Relaxed structures: Im-3m Ta(110) on I4/m Ga2Te5(100)

15 cells of Ta(110) on 2 of Ga2Te5(100), with [3-3-5] along [01-1]; the film is strained by −1.8% and −2.7% in the plane and +2.6% along its normal. The learned potential PET-MAD placed the film on the substrate, for up to three pairs of terminations. DFT then relaxed up to 6 Å on each side of the interface, with the rest of the substrate held and the rest of the film rigid, and the same atoms of each slab alone.

The interface (Ga24Ta75Te60), relaxed in r2SCAN+rVV10:
159
Lattice="6.8613 8.0161 0 -6.8613 8.0161 0 0 0 48" pbc="T T F"
Te -0.002 6.47 7.015
Te -0.002 14.487 7.015
Te -3.433 9.302 7.096
Te 3.429 9.302 7.096
Ga -5.193 7.831 8.421
Ga -1.67 7.831 8.423
Ga 1.668 7.831 8.421
Ga 5.191 7.83 8.423
Te -3.429 11.836 8.699
Te 3.432 11.836 8.699
Te -0.001 1.382 9.808
Te -0.001 9.398 9.808
Te -3.432 6.614 10.019
Te 3.429 6.614 10.019
Te -0.001 5.334 10.97
Te -0.001 13.351 10.97
Te -3.432 10.466 11.111
Te 3.429 10.466 11.111
Te 0 0 12.458
Ga -1.715 4.008 12.458
Ga 1.715 4.008 12.458
Te 0 8.016 12.458
Ga -1.715 12.024 12.458
Ga 1.715 12.024 12.458
Te -3.431 5.493 13.822
Te 3.431 5.493 13.822
Te 0 2.645 13.943
Te 0 10.661 13.943
Te -3.431 9.38 14.981
Te 3.431 9.38 14.981
Te 0 6.531 15.102
Te 0 14.547 15.102
Te -3.431 4.008 16.466
Te 3.431 4.008 16.466
Ga -5.146 8.016 16.466
Ga -1.715 8.016 16.466
Ga 1.715 8.016 16.466
Ga 5.146 8.016 16.466
Te 0 1.485 17.83
Te 0 9.501 17.83
Te -3.431 6.653 17.951
Te 3.431 6.653 17.951
Te 0 5.372 18.989
Te 0 13.388 18.989
Te -3.431 10.539 19.11
Te 3.431 10.539 19.11
Te 0 0 20.474
Ga -1.715 4.008 20.474
Ga 1.715 4.008 20.474
Te 0 8.016 20.474
Ga -1.715 12.024 20.474
Ga 1.715 12.024 20.474
Te -3.431 5.493 21.838
Te 3.431 5.493 21.838
Te 0 2.645 21.959
Te 0 10.661 21.959
Te -3.431 9.38 22.997
Te 3.431 9.38 22.997
Te 0 6.531 23.118
Te 0 14.547 23.118
Te -3.431 4.008 24.482
Te 3.431 4.008 24.482
Ga -5.146 8.016 24.482
Ga -1.715 8.016 24.482
Ga 1.715 8.016 24.482
Ga 5.146 8.016 24.482
Te -3.43 6.644 25.945
Te 3.43 6.574 25.873
Te -0.018 1.287 25.971
Te 0.018 9.306 25.968
Te -3.427 10.815 27.144
Te 3.432 10.345 27.217
Te -0.066 4.493 27.292
Te 0.071 12.512 27.29
Ga 2.032 4.384 29.009
Ga -2.023 12.397 29.008
Ga -1.651 3.161 29.073
Ga 1.658 11.184 29.074
Te -0.273 6.786 29.219
Te 0.29 14.801 29.221
Te -3.423 5.462 29.424
Te 3.442 7.177 29.407
Te 1.151 1.794 29.494
Te -1.138 9.808 29.493
Ta -1.125 5.148 31.45
Ta 3.439 5.119 31.404
Ta -1.073 1.975 31.52
Ta 1.218 6.759 31.518
Ta 5.66 6.76 31.519
Ta 1.088 9.991 31.52
Ta 3.438 11.493 31.5
Ta 1.141 13.164 31.45
Ta 1.2 3.599 31.618
Ta -3.423 9.871 31.601
Ta -1.184 11.615 31.617
Ta -5.726 8.261 31.705
Ta -1.119 8.261 31.704
Ta 3.438 8.536 31.706
Ta -3.423 6.806 31.768
Ta -1.119 3.573 33.908
Ta -3.423 5.13 33.947
Ta 3.438 6.751 33.936
Ta 1.178 8.376 33.945
Ta 5.699 8.376 33.946
Ta -3.423 11.562 33.917
Ta 1.135 11.589 33.909
Ta 1.14 1.955 33.978
Ta 1.177 5.167 33.952
Ta -5.733 6.723 33.972
Ta -1.112 6.723 33.972
Ta -3.423 8.383 34.027
Ta -1.125 9.971 33.977
Ta 3.438 10.021 33.974
Ta -1.161 13.183 33.952
Ta -1.135 1.956 36.355
Ta 1.152 3.559 36.355
Ta -1.135 5.162 36.355
Ta 3.439 5.162 36.355
Ta -3.422 6.765 36.355
Ta 1.152 6.765 36.355
Ta 5.726 6.765 36.355
Ta -5.709 8.368 36.355
Ta -1.135 8.368 36.355
Ta 3.439 8.368 36.355
Ta -3.422 9.972 36.355
Ta 1.152 9.972 36.355
Ta -1.135 11.575 36.355
Ta 3.439 11.575 36.355
Ta 1.152 13.178 36.355
Ta 1.153 1.955 38.766
Ta -1.134 3.558 38.766
Ta -3.421 5.161 38.766
Ta 1.153 5.161 38.766
Ta -5.708 6.765 38.766
Ta -1.134 6.765 38.766
Ta 3.44 6.765 38.766
Ta -3.421 8.368 38.766
Ta 1.153 8.368 38.766
Ta 5.727 8.368 38.766
Ta -1.134 9.971 38.766
Ta 3.44 9.971 38.766
Ta -3.421 11.574 38.766
Ta 1.153 11.574 38.766
Ta -1.134 13.178 38.766
Ta -1.131 1.954 41.037
Ta 1.156 3.557 41.037
Ta -1.131 5.16 41.037
Ta 3.443 5.16 41.037
Ta -3.418 6.764 41.037
Ta 1.156 6.764 41.037
Ta 5.73 6.764 41.037
Ta -5.705 8.367 41.037
Ta -1.131 8.367 41.037
Ta 3.443 8.367 41.037
Ta -3.418 9.97 41.037
Ta 1.156 9.97 41.037
Ta -1.131 11.573 41.037
Ta 3.443 11.573 41.037
Ta 1.156 13.177 41.037

The strained slab of Im-3m Ta(110) alone (Ta75), relaxed in r2SCAN+rVV10:
75
Lattice="6.8613 8.0161 0 -6.8613 8.0161 0 0 0 22.4" pbc="T T F"
Ta -1.137 1.959 6.503
Ta 1.15 3.561 6.503
Ta -1.137 5.164 6.503
Ta 3.437 5.165 6.503
Ta -3.424 6.767 6.503
Ta 1.15 6.768 6.503
Ta 5.724 6.768 6.503
Ta -5.712 8.371 6.503
Ta -1.137 8.37 6.503
Ta 3.437 8.371 6.503
Ta -3.424 9.974 6.503
Ta 1.15 9.974 6.503
Ta -1.137 11.577 6.503
Ta 3.437 11.577 6.503
Ta 1.15 13.181 6.503
Ta 1.151 1.958 8.805
Ta -1.136 3.562 8.805
Ta -3.423 5.164 8.805
Ta 1.151 5.165 8.805
Ta -5.71 6.768 8.805
Ta -1.136 6.768 8.805
Ta 3.438 6.768 8.805
Ta -3.423 8.371 8.805
Ta 1.151 8.371 8.805
Ta 5.725 8.371 8.805
Ta -1.136 9.974 8.805
Ta 3.438 9.974 8.805
Ta -3.423 11.577 8.805
Ta 1.151 11.577 8.805
Ta -1.136 13.181 8.805
Ta -1.136 1.958 11.201
Ta 1.151 3.561 11.201
Ta -1.136 5.164 11.201
Ta 3.438 5.164 11.201
Ta -3.423 6.768 11.201
Ta 1.151 6.768 11.201
Ta 5.725 6.767 11.201
Ta -5.71 8.371 11.201
Ta -1.136 8.371 11.201
Ta 3.438 8.371 11.201
Ta -3.423 9.974 11.201
Ta 1.151 9.974 11.201
Ta -1.136 11.577 11.201
Ta 3.438 11.577 11.201
Ta 1.151 13.18 11.201
Ta 1.152 1.957 13.612
Ta -1.135 3.561 13.612
Ta -3.422 5.164 13.612
Ta 1.152 5.164 13.612
Ta -5.709 6.767 13.612
Ta -1.135 6.767 13.612
Ta 3.439 6.767 13.612
Ta -3.422 8.37 13.612
Ta 1.152 8.37 13.612
Ta 5.726 8.37 13.612
Ta -1.135 9.973 13.612
Ta 3.439 9.973 13.612
Ta -3.422 11.577 13.612
Ta 1.152 11.577 13.612
Ta -1.135 13.18 13.612
Ta -1.132 1.956 15.883
Ta 1.155 3.56 15.883
Ta -1.132 5.163 15.883
Ta 3.442 5.163 15.883
Ta -3.419 6.766 15.883
Ta 1.155 6.766 15.883
Ta 5.729 6.766 15.883
Ta -5.706 8.369 15.883
Ta -1.132 8.369 15.883
Ta 3.442 8.369 15.883
Ta -3.419 9.972 15.883
Ta 1.155 9.972 15.883
Ta -1.132 11.576 15.883
Ta 3.442 11.576 15.883
Ta 1.155 13.179 15.883
